Relaxed surfaces of Ni3Te4Cs2C13B (P-6)

Miller indices refer to the conventional cell with roughly a = 6.6 Å, c = 11.5 Å. A slab's termination, or an adsorbate's site, needn't be the most stable one. Unless it was free, the lattice is the bulk crystal's, which may come from another functional.

A (0001) slab (1 B, 13 C, 2 Cs, 3 Ni and 4 Te atoms), relaxed in r2SCAN with the first 6 atoms held:
23
Lattice="6.5765 0 0 -3.2883 5.6954 0 0 0 24.8938" pbc="T T F"
Ni -1.642 2.849 10.844
Ni 1.642 2.849 10.844
Ni 0 5.693 10.844
Te 3.288 1.898 12.477
Te 0 3.797 12.483
Cs 0 0 13.497
Cs 0 0 8.643
Te 3.288 1.898 9.211
Te 0 3.797 9.206
C 1.408 0.238 16.699
C 2.803 0.485 16.688
C 5.667 1.101 16.699
C 0.485 1.348 16.699
B 3.288 1.898 16.685
C 4.755 2.186 16.688
C 0.929 2.721 16.692
C 2.306 3.025 16.688
C -1.397 3.53 16.692
C 0 3.797 16.695
C 2.79 4.357 16.699
C -2.363 4.601 16.699
C 0.467 5.14 16.692
C 1.878 5.441 16.699

A (10-13) slab (4 B, 52 C, 8 Cs, 12 Ni and 16 Te atoms), relaxed in r2SCAN with the first 42 atoms held:
92
Lattice="6.5765 0 0 3.2883 20.7196 0 0 0 30.5329" pbc="T T F"
C 7.063 11.058 12.537
Te 6.577 18.598 12.491
C 5.663 10.852 12.678
Cs 3.288 16.455 12.723
C 2.804 10.346 13.025
C 7.986 10.143 13.164
Ni 4.931 20.305 13.3
Ni 8.222 20.305 13.3
C 5.164 9.735 13.444
C 3.755 9.486 13.615
Cs 3.288 3.434 13.878
C 7.502 9.04 13.921
Te 6.577 1.295 14.115
C 6.08 8.838 14.059
C 3.288 8.379 14.374
C 1.892 8.158 14.526
Te 6.577 15.463 14.633
C 5.597 7.741 14.812
Ni 6.577 17.954 14.912
C 4.218 7.492 14.983
Te 6.577 20.445 15.184
C 1.464 7.049 15.286
B 6.577 6.813 15.448
Te 3.288 13.901 15.712
C 3.775 6.361 15.759
C 2.375 6.155 15.9
Cs 6.577 11.758 15.945
C 6.092 5.649 16.246
C 4.698 5.446 16.386
Ni 4.934 15.608 16.521
Ni 8.219 15.608 16.522
C 1.876 5.039 16.666
C 7.043 4.79 16.836
C 4.214 4.344 17.142
Cs 3.288 19.457 17.1
C 2.792 4.142 17.281
Te 6.577 17.318 17.337
C 6.577 3.682 17.596
C 5.18 3.462 17.747
Te 3.288 10.766 17.855
C 2.308 3.044 18.033
Ni 3.288 13.257 18.134
Te 3.289 4.686 8.512
Te 6.577 2.75 9.329
Cs 3.289 0.687 9.81
C 6.024 15.084 10.07
C 4.804 14.872 10.158
Ni 1.609 4.354 10.298
Ni 4.969 4.354 10.298
C 8.485 14.572 10.426
C 7.122 14.328 10.523
Cs 6.573 8.244 10.71
C 4.194 13.777 10.783
Te 3.289 6.1 10.886
C 2.782 13.59 10.911
C 6.583 13.133 11.203
C 5.192 12.885 11.335
Te 3.288 20.223 11.408
C 2.305 12.446 11.606
Ni 6.577 1.997 11.72
C 7.507 12.211 11.776
C 4.755 11.747 12.063
Te 6.577 4.469 12.174
B 3.29 11.507 12.223
C 0.93 2.793 18.21
Te 3.288 15.747 18.407
C 4.752 2.353 18.514
Te 6.578 9.253 18.618
B 3.289 2.117 18.671
C 0.485 1.667 19.001
C 5.66 1.469 19.141
Cs 3.291 7.045 19.128
C 2.799 0.962 19.488
C 1.411 0.766 19.639
Ni 4.975 10.994 19.695
Ni 8.178 11 19.693
C 5.155 0.363 19.921
C 3.742 0.114 20.096
Cs 6.579 15.04 20.284
C 4.211 20.391 20.421
C 9.376 20.218 20.54
Te 3.29 12.62 20.56
Ni 6.585 9.347 20.945
C 6.551 19.739 20.894
C 5.155 19.515 21.058
C 8.868 19.135 21.314
C 7.519 18.899 21.505
Te 6.576 11.594 21.585
B 3.335 18.356 21.886
C 4.747 18.351 21.924
C 7.046 17.83 22.3
C 5.821 17.682 22.443

A (10-11) slab (2 B, 26 C, 4 Cs, 6 Ni and 8 Te atoms), relaxed in r2SCAN with the first 19 atoms held:
46
Lattice="6.5765 0 0 3.2883 13.0307 0 0 0 26.0737" pbc="T T F"
C 2.308 1.614 11.031
Ni 6.577 8.051 11.191
C 0.93 1.482 11.303
C 4.753 1.247 11.786
B 3.288 1.122 12.043
Te 6.577 5.748 12.181
Cs 3.288 10.439 12.349
C 0.487 0.882 12.537
C 5.663 0.773 12.761
C 2.804 0.505 13.313
C 1.41 0.397 13.534
Te 6.577 8.697 13.614
Ni 4.934 6.808 13.75
Ni 8.219 6.808 13.75
Te 3.288 4.924 13.891
C 5.164 0.181 13.979
C 3.755 0.049 14.25
C 4.214 12.844 14.737
C 9.368 12.737 14.957
Te 3.287 9.624 8.094
C 6.025 3.069 8.366
C 4.804 2.93 8.54
Te 6.569 7.116 8.781
C 1.907 2.849 8.94
C 7.122 2.658 9.143
Ni 5.24 9.054 9.232
Ni 7.908 9.051 9.225
C 4.193 2.323 9.641
Cs 3.28 5.617 9.783
C 2.781 2.237 9.85
C 6.582 1.978 10.335
Te 6.578 10.585 10.495
C 5.193 1.84 10.576
Te 3.293 8.109 15.18
Cs 6.601 3.12 15.431
C 6.559 12.415 15.429
C 5.162 12.274 15.669
Ni 3.585 5.857 16.06
C 8.869 12.062 16.098
C 7.518 11.864 16.322
B 3.333 11.511 16.909
C 4.755 11.501 16.885
Cs 6.735 7.227 17.416
C 7.051 11.098 17.409
Te 3.345 4.086 17.56
C 5.819 10.99 17.591

A (10-12) slab (3 B, 39 C, 6 Cs, 9 Ni and 12 Te atoms), relaxed in r2SCAN with the first 27 atoms held:
69
Lattice="6.5765 0 0 0 16.3436 0 0 0 28.9836" pbc="T T F"
C 2.804 12.947 12.274
Te 0 6.929 12.4
C 1.41 12.775 12.451
Ni 0 4.434 12.625
Te 0 1.936 12.843
C 5.164 12.43 12.805
C 3.755 12.22 13.022
C 0.926 11.843 13.41
C 6.08 11.672 13.585
C 3.288 11.284 13.985
Te 3.288 0.618 14.208
C 1.892 11.097 14.177
Cs 3.288 6.338 14.473
C 5.597 10.745 14.54
Ni 1.642 2.451 14.665
Ni 4.934 2.451 14.665
C 4.218 10.534 14.756
Cs 0 14.906 14.858
Te 0 4.288 15.128
C 1.464 10.16 15.141
B 0 9.961 15.346
C 3.775 9.578 15.74
C 2.375 9.404 15.919
C 6.092 8.977 16.358
Te 3.288 2.96 16.485
C 4.698 8.805 16.535
Ni 3.288 0.464 16.709
C 6.022 0.736 8.525
C 4.801 0.543 8.645
Te 3.286 6.36 8.804
C 1.909 0.311 8.967
C 0.545 0.073 9.103
C 4.191 15.921 9.454
C 2.778 15.762 9.616
C 0.005 15.361 9.979
Te 6.572 4.608 10.12
C 5.191 15.137 10.153
Cs 6.57 10.416 10.401
C 2.304 14.756 10.498
Ni 1.62 6.387 10.629
Ni 4.952 6.389 10.631
Cs 3.27 2.638 10.726
C 0.929 14.557 10.708
Te 3.285 8.254 10.783
C 4.754 14.147 11.072
B 3.288 13.939 11.27
C 0.485 13.565 11.664
C 5.663 13.382 11.841
Te 3.292 14.318 16.818
C 1.869 8.461 16.891
C 0.456 8.247 17.108
C 4.214 7.858 17.496
C 2.803 7.706 17.65
Te 0.005 12.912 18.05
C 6.555 7.29 18.066
C 5.158 7.083 18.262
Cs 0.011 2.323 18.445
C 2.301 6.756 18.579
Ni 1.594 14.842 18.585
Ni 4.992 14.841 18.584
C 0.946 6.546 18.789
Cs 3.299 11.035 18.891
Te 3.293 0.22 19.193
B 3.324 6.016 19.262
C 4.751 6.05 19.267
C 0.484 5.585 19.712
C 5.827 5.436 19.87
Ni 0.041 13.035 20.384
Te 0.002 15.384 20.457

A (11-23) slab (5 B, 65 C, 10 Cs, 15 Ni and 20 Te atoms), relaxed in r2SCAN with the first 46 atoms held:
115
Lattice="11.3909 0 0 5.6954 15.3191 0 0 0 28.9617" pbc="T T F"
C 4.354 2.686 12.133
C 11.878 2.678 12.143
Cs 11.391 6.936 12.062
Te 9.492 12.338 12.311
Te 13.289 12.333 12.307
B 1.898 2.366 12.513
C 9.492 2.366 12.513
Ni 8.544 10.027 12.512
Ni 14.24 10.024 12.515
Te 3.797 7.713 12.715
Te 7.594 7.717 12.72
C 7.045 2.053 12.885
C 10.835 2.065 12.87
Cs 5.695 13.114 12.964
C 4.599 1.77 13.221
C 8.417 1.767 13.225
C 2.185 1.423 13.634
C 5.936 1.458 13.592
Ni 5.693 8.967 13.771
C 11.137 1.158 13.948
C 3.53 1.148 13.961
C 1.1 0.837 14.33
C 8.719 0.879 14.279
C 10.05 0.568 14.649
Cs 5.695 4.819 14.578
C 6.183 0.56 14.658
Te 7.594 10.216 14.823
Te 15.188 10.221 14.827
C 3.797 0.248 15.029
B 7.594 0.248 15.029
Ni 8.544 7.907 15.03
Ni 14.24 7.909 15.028
Te 9.492 5.595 15.231
Te 13.289 5.6 15.235
C 7.045 15.254 15.401
C 10.835 15.267 15.386
Cs 11.391 10.997 15.48
C 8.417 14.969 15.74
C 15.99 14.971 15.737
C 13.575 14.625 16.149
C 5.936 14.66 16.107
Ni 11.389 6.849 16.287
C 14.92 14.349 16.476
C 11.137 14.36 16.464
C 12.491 14.038 16.846
C 8.719 14.081 16.795
C 4.566 5.966 8.311
Te 14.632 13.496 8.281
C 5.685 5.465 8.481
Te 7.383 13.227 8.762
C 3.415 5.57 9.04
C 13.531 6.092 8.994
C 11.194 5.68 9.172
C 8.824 4.77 9.301
Cs 5.624 9.021 9.335
Ni 5.168 12.702 9.303
C 6.176 4.605 9.445
C 12.484 5.326 9.546
C 10.113 4.873 9.578
B 7.583 4.251 9.774
C 3.764 4.535 10.021
Ni 14.302 12.043 10.117
Te 9.542 9.756 10.233
Te 13.272 9.832 10.219
C 5.113 4.132 10.285
Cs 11.34 15.212 10.304
C 12.753 4.235 10.449
Ni 8.155 11.742 10.385
C 10.31 3.879 10.715
C 2.714 3.926 10.755
C 7.891 3.429 11.021
C 11.648 3.594 11.084
Ni 11.387 11.03 11.325
C 5.437 3.241 11.39
C 9.235 3.239 11.41
C 6.79 2.915 11.767
C 3.025 2.999 11.774
C 6.18 13.697 17.117
C 10.052 13.737 17.146
Cs 11.371 2.594 17.265
Te 9.46 7.936 17.366
Te 13.277 8.155 17.386
C 15.177 13.298 17.406
Te 7.474 3.314 17.472
Ni 8.541 5.616 17.53
B 7.592 13.39 17.503
Ni 2.855 5.846 17.575
Te 3.712 3.521 17.688
Cs 5.77 8.405 17.687
C 12.741 12.949 17.739
C 5.129 12.957 17.701
C 14.098 12.521 17.922
C 10.306 12.662 18.105
C 11.639 12.195 18.277
C 14.443 11.204 18.446
B 13.243 10.282 18.455
C 7.882 12.295 18.498
C 5.405 11.837 18.565
Ni 5.7 4.618 18.713
C 11.848 10.823 18.713
C 9.231 11.911 18.718
C 4.368 10.933 18.8
C 6.755 11.569 18.986
C 10.821 10.052 19.264
C 9.566 10.662 19.421
Ni 8.723 3.546 19.542
Cs 5.636 0.528 19.559
Ni 2.473 3.943 19.736
Te 7.635 5.657 19.847
C 7.196 10.489 19.779
Te 3.893 5.891 19.86
C 8.376 10.127 19.953
Cs 11.295 6.868 20.573
Te 1.234 2.729 21.307
Te 9.829 2.784 21.472

A (10-10) slab (2 B, 26 C, 4 Cs, 6 Ni and 8 Te atoms), relaxed in r2SCAN with the first 18 atoms held:
46
Lattice="6.5765 0 0 0 11.7202 0 0 0 27.1576" pbc="T T F"
Ni 1.642 0 11.524
Ni 4.934 0 11.524
C 0.93 5.86 11.651
C 4.753 5.86 12.188
Te 3.288 1.633 12.474
B 3.288 5.86 12.474
Te 3.288 10.087 12.474
C 0.487 5.86 13.023
C 5.663 5.86 13.272
C 2.804 5.86 13.885
C 1.41 5.86 14.132
Ni 3.288 0 14.375
Cs 0 2.654 14.373
Cs 0 9.066 14.373
C 5.164 5.86 14.626
C 3.755 5.86 14.928
C 0.926 5.86 15.469
C 6.08 5.86 15.714
C 6.029 5.86 8.308
C 4.803 5.86 8.525
Cs 3.215 2.884 8.686
Cs 3.215 8.836 8.686
C 1.926 5.86 8.88
C 0.562 5.86 9.189
Ni 6.571 0 9.371
C 4.195 5.86 9.798
C 2.775 5.86 10.013
C 0.012 5.86 10.56
Te 6.569 1.86 10.765
C 5.195 5.86 10.839
Te 6.569 9.86 10.765
C 2.304 5.86 11.355
Te 3.288 1.694 16.213
Te 3.288 10.026 16.213
C 3.27 5.86 16.283
C 1.873 5.86 16.556
Ni 1.654 0 16.961
Ni 4.922 0 16.96
C 5.575 5.86 17.039
C 4.224 5.86 17.335
B 0.051 5.86 17.992
C 1.462 5.86 18.004
Te 0 1.359 18.223
Te 0 10.361 18.223
C 3.747 5.86 18.657
C 2.528 5.86 18.856

A (20-23) slab (5 B, 65 C, 10 Cs, 15 Ni and 20 Te atoms), relaxed in r2SCAN with the first 44 atoms held:
115
Lattice="6.5765 0 0 3.2883 29.0067 0 0 0 27.7478" pbc="T T F"
C 7.502 13.561 11.79
Te 3.288 18.741 11.86
C 6.08 13.417 11.988
Ni 6.577 6.115 12.056
Ni 4.934 20.62 12.054
Ni 8.219 20.62 12.054
C 3.775 27.828 12.114
Te 6.577 22.503 12.253
C 8.951 27.681 12.316
C 3.288 13.088 12.438
Te 6.577 3.673 12.623
C 1.892 12.931 12.654
Cs 6.577 16.798 12.792
C 6.092 27.32 12.811
C 4.698 27.174 13.01
C 5.597 12.633 13.063
C 4.218 12.455 13.307
C 8.452 26.883 13.41
Cs 3.288 8.261 13.618
C 1.464 12.139 13.741
C 7.043 26.705 13.654
Te 3.288 21.38 13.783
B 6.577 11.97 13.972
C 4.214 26.387 14.091
Te 3.288 2.56 14.161
C 9.368 26.243 14.289
Ni 1.642 4.439 14.355
Ni 4.934 4.439 14.355
C 3.775 11.647 14.415
Ni 3.288 18.941 14.357
Te 6.577 6.323 14.554
C 2.375 11.5 14.617
C 6.577 25.914 14.739
Te 3.288 16.499 14.924
C 5.18 25.757 14.955
Cs 6.577 0.617 15.094
C 6.092 11.139 15.113
C 4.698 10.994 15.312
C 8.885 25.459 15.364
C 7.506 25.281 15.608
C 1.876 10.702 15.711
Cs 6.577 21.087 15.919
C 7.043 10.525 15.955
C 4.753 24.965 16.042
Cs 4.19 18.298 7.854
C 2.158 15.988 8.431
C 6.023 1.876 8.52
C 4.802 1.697 8.663
C 7.579 15.72 8.814
Te 6.333 23.951 8.827
C 1.907 1.505 9.02
C 0.545 1.298 9.183
B 3.324 15.373 9.242
C 4.785 15.549 9.173
Cs 6.378 11.45 9.26
Te 3.281 8.494 9.423
Te 6.558 5.801 9.511
C 4.193 0.854 9.599
C 2.781 0.719 9.781
C 7.024 14.964 9.847
C 5.626 14.863 10.034
Ni 5.958 21.993 10.013
C 6.582 0.37 10.197
Cs 3.269 4.109 10.349
Ni 1.282 7.648 10.321
Ni 5.276 7.652 10.338
C 5.192 0.175 10.4
C 2.812 14.49 10.438
Te 6.601 19.682 10.415
C 7.997 14.328 10.688
C 5.593 28.855 10.795
Cs 3.092 24.649 10.859
C 4.218 28.682 11.029
C 5.146 14.051 11.12
C 3.747 13.879 11.329
C 8.043 28.334 11.448
B 6.577 28.156 11.676
Te 6.583 8.764 12.013
Te 3.288 5.264 16.045
Te 6.56 15.445 16.321
B 3.287 24.791 16.274
C 4.218 10.198 16.4
Ni 3.291 2.839 16.646
C 2.808 10.07 16.574
Ni 4.957 17.344 16.557
Ni 8.261 17.236 16.689
C 7.06 24.464 16.718
Te 3.289 0.265 16.941
Te 3.275 19.154 16.864
C 5.668 24.321 16.911
C 6.563 9.73 17.051
C 5.166 9.561 17.278
C 2.788 23.937 17.407
C 2.303 9.283 17.645
C 7.976 23.798 17.599
Cs 3.402 13.424 17.673
C 7.527 9.114 17.891
C 5.174 23.482 17.994
Cs 6.585 4.944 18.166
C 3.764 23.308 18.216
Te 6.581 18.148 18.292
Ni 1.959 1.565 18.447
Ni 4.625 1.562 18.443
B 3.337 8.692 18.433
C 4.758 8.716 18.447
Ni 7.136 15.807 18.595
C 7.439 22.947 18.688
C 6.068 22.828 18.808
C 7.059 8.327 18.964
C 5.83 8.221 19.146
Te 3.295 3.413 19.195
C 3.151 22.533 19.206
Te 6.58 0.779 19.438
C 8.508 22.381 19.397
Te 6.694 13.778 19.639

A (20-23) slab (5 B, 65 C, 10 Cs, 15 Ni and 20 Te atoms), relaxed in r2SCAN with the first 59 atoms held:
115
Lattice="6.5765 0 0 3.2883 29.0067 0 0 0 30.4471" pbc="T T F"
B 6.577 18.68 12.407
C 0.926 4.09 12.526
Te 3.288 9.27 12.596
C 6.08 3.946 12.724
Ni 1.642 11.149 12.79
Ni 4.934 11.149 12.79
Ni 3.288 25.651 12.792
C 3.775 18.357 12.851
Te 6.577 13.032 12.989
C 2.375 18.21 13.052
C 3.288 3.617 13.174
C 1.892 3.46 13.39
Te 3.288 23.209 13.359
Cs 6.577 7.327 13.529
C 6.092 17.848 13.548
C 4.698 17.703 13.747
C 5.597 3.162 13.799
C 4.218 2.984 14.043
C 8.452 17.412 14.146
C 7.043 17.234 14.39
Cs 6.577 27.796 14.354
C 1.464 2.667 14.477
Te 3.288 11.909 14.52
B 6.577 2.499 14.709
C 4.214 16.916 14.827
Te 6.577 22.096 14.897
C 2.792 16.771 15.025
Ni 3.288 9.47 15.094
Ni 4.931 23.975 15.091
Ni 8.222 23.975 15.091
C 3.775 2.176 15.152
Te 3.288 25.858 15.291
C 2.375 2.029 15.353
C 6.577 16.443 15.476
Te 3.288 7.028 15.661
C 5.18 16.286 15.692
C 6.092 1.668 15.849
Cs 3.288 20.153 15.83
C 4.698 1.522 16.048
C 2.308 15.988 16.101
C 7.506 15.81 16.345
C 1.876 1.231 16.448
C 0.467 1.053 16.692
Cs 6.577 11.616 16.655
C 4.753 15.493 16.779
Te 6.577 24.735 16.821
B 3.288 15.325 17.01
C 4.214 0.735 17.129
Te 6.577 5.915 17.199
C 2.792 0.591 17.326
Ni 1.646 7.794 17.392
Ni 4.931 7.794 17.393
Ni 6.577 22.296 17.395
C 7.063 15.002 17.453
Te 3.288 9.678 17.592
C 5.663 14.855 17.655
C 6.577 0.262 17.777
C 5.18 0.105 17.993
Te 6.577 19.854 17.962
Ni 6.454 28.998 8.557
Te 6.548 26.67 8.853
C 2.734 21.35 9.206
C 8.089 21.181 9.355
C 5.196 20.994 9.708
Cs 6.474 2.413 9.79
C 3.833 20.784 9.879
C 7.48 20.352 10.304
Te 3.251 25.589 10.303
C 6.068 20.218 10.488
Ni 6.568 12.696 10.672
Ni 4.96 27.366 10.664
Ni 8.129 27.38 10.66
Te 3.245 0.351 10.867
C 3.293 19.878 10.91
Te 6.577 10.377 11.05
C 8.48 19.686 11.117
Cs 6.543 23.548 11.156
C 2.753 4.936 11.344
C 1.524 4.834 11.497
C 5.592 19.364 11.517
C 5.215 4.58 11.805
C 4.218 19.195 11.754
C 3.851 4.418 12.059
Cs 3.284 14.989 12.061
C 8.042 18.853 12.178
Te 3.259 28.118 12.327
Cs 3.29 4.014 18.033
C 2.802 14.485 18.147
C 7.989 14.329 18.336
C 5.59 28.799 18.384
C 4.238 28.627 18.615
C 5.158 14.025 18.728
Cs 3.298 24.375 18.87
C 3.744 13.83 18.963
C 8.053 28.234 19.144
Te 6.574 7.975 19.18
B 6.629 28.186 19.155
C 7.504 13.473 19.381
C 6.092 13.336 19.547
Ni 4.962 20.678 19.641
Ni 8.194 20.675 19.64
Te 3.292 18.831 19.739
C 3.774 27.812 19.669
C 9.116 27.701 19.838
Te 6.58 22.525 19.9
C 3.269 12.942 19.986
C 1.872 12.743 20.188
Cs 6.58 16.814 20.275
C 5.59 12.438 20.529
C 4.236 12.236 20.751
C 1.463 11.746 21.231
B 6.615 11.722 21.228
Te 3.289 21.052 21.419
C 3.768 11.32 21.71
C 2.542 11.169 21.85

A (20-21) slab (4 B, 52 C, 8 Cs, 12 Ni and 16 Te atoms), relaxed in r2SCAN with the first 36 atoms held:
92
Lattice="6.5765 0 0 3.2883 24.1224 0 0 0 27.2597" pbc="T T F"
C 0.93 3.648 11.553
C 8.452 15.679 11.677
C 7.043 15.607 11.97
C 4.753 3.521 12.075
Cs 3.288 18.854 12.188
Te 6.577 11.189 12.279
B 3.288 3.453 12.353
C 4.214 15.48 12.496
C 2.792 15.422 12.734
Ni 1.642 9.372 12.813
Ni 4.934 9.372 12.813
Ni 6.577 21.432 12.816
C 0.487 3.324 12.886
C 5.663 3.265 13.129
C 6.577 15.29 13.275
Te 3.288 7.561 13.351
Cs 3.288 24.012 13.441
C 5.18 15.227 13.535
C 2.804 3.12 13.724
C 1.41 3.062 13.964
C 2.308 15.108 14.027
Te 3.288 10.734 14.122
C 7.506 15.036 14.321
Te 6.577 19.392 14.272
C 5.164 2.945 14.444
C 3.755 2.874 14.738
C 4.753 14.91 14.842
Cs 6.577 6.121 14.955
Te 6.577 22.578 15.046
B 3.288 14.842 15.12
C 0.926 2.746 15.263
C 6.08 2.688 15.501
Ni 3.288 8.699 15.583
Ni 4.934 20.761 15.58
Ni 8.219 20.761 15.581
C 7.063 14.712 15.653
Te 7.743 10.919 8.257
C 6.026 4.691 8.383
C 5.434 16.444 8.515
C 4.804 4.589 8.582
Cs 3.322 7.518 8.801
Te 3.288 21.039 8.766
C 4.253 16.388 8.897
C 1.912 4.604 8.985
Cs 4.508 12.965 9.048
C 7.126 4.43 9.221
B 6.606 16.214 9.419
C 8.055 16.22 9.368
Te 3.288 23.673 9.407
C 4.189 4.197 9.776
C 2.777 4.154 9.999
C 3.748 16.069 10.162
Ni 4.932 22.048 10.335
Ni 8.22 22.048 10.335
Ni 7.408 9.98 10.371
C 2.361 15.995 10.382
C 6.583 3.964 10.51
Te 6.576 20.233 10.633
C 5.193 3.877 10.776
C 6.111 15.857 10.907
C 4.714 15.802 11.191
C 2.303 3.735 11.269
Te 6.576 23.517 11.439
Te 6.566 7.997 11.529
C 5.668 14.665 15.898
Te 3.287 18.786 15.889
C 3.27 2.552 16.051
C 1.873 2.482 16.323
Cs 6.565 11.351 16.329
C 2.79 14.527 16.502
C 7.977 14.477 16.739
C 5.583 2.368 16.784
Te 3.287 22.406 16.78
Te 3.286 6.59 16.957
C 4.23 2.296 17.066
C 5.185 14.381 17.242
C 3.77 14.328 17.507
C 1.464 2.138 17.722
B 6.615 2.109 17.745
Cs 6.567 17.453 17.712
Ni 3.289 20.269 17.681
Ni 1.654 8.142 17.75
Ni 4.912 8.146 17.757
Te 3.28 9.982 17.758
C 7.428 14.205 18.086
C 6.052 14.171 18.311
C 3.767 1.953 18.354
C 2.531 1.929 18.569
C 3.152 14.086 18.739
Cs 6.589 22.732 18.805
Te 6.572 6.993 18.96
C 1.932 14.034 18.981
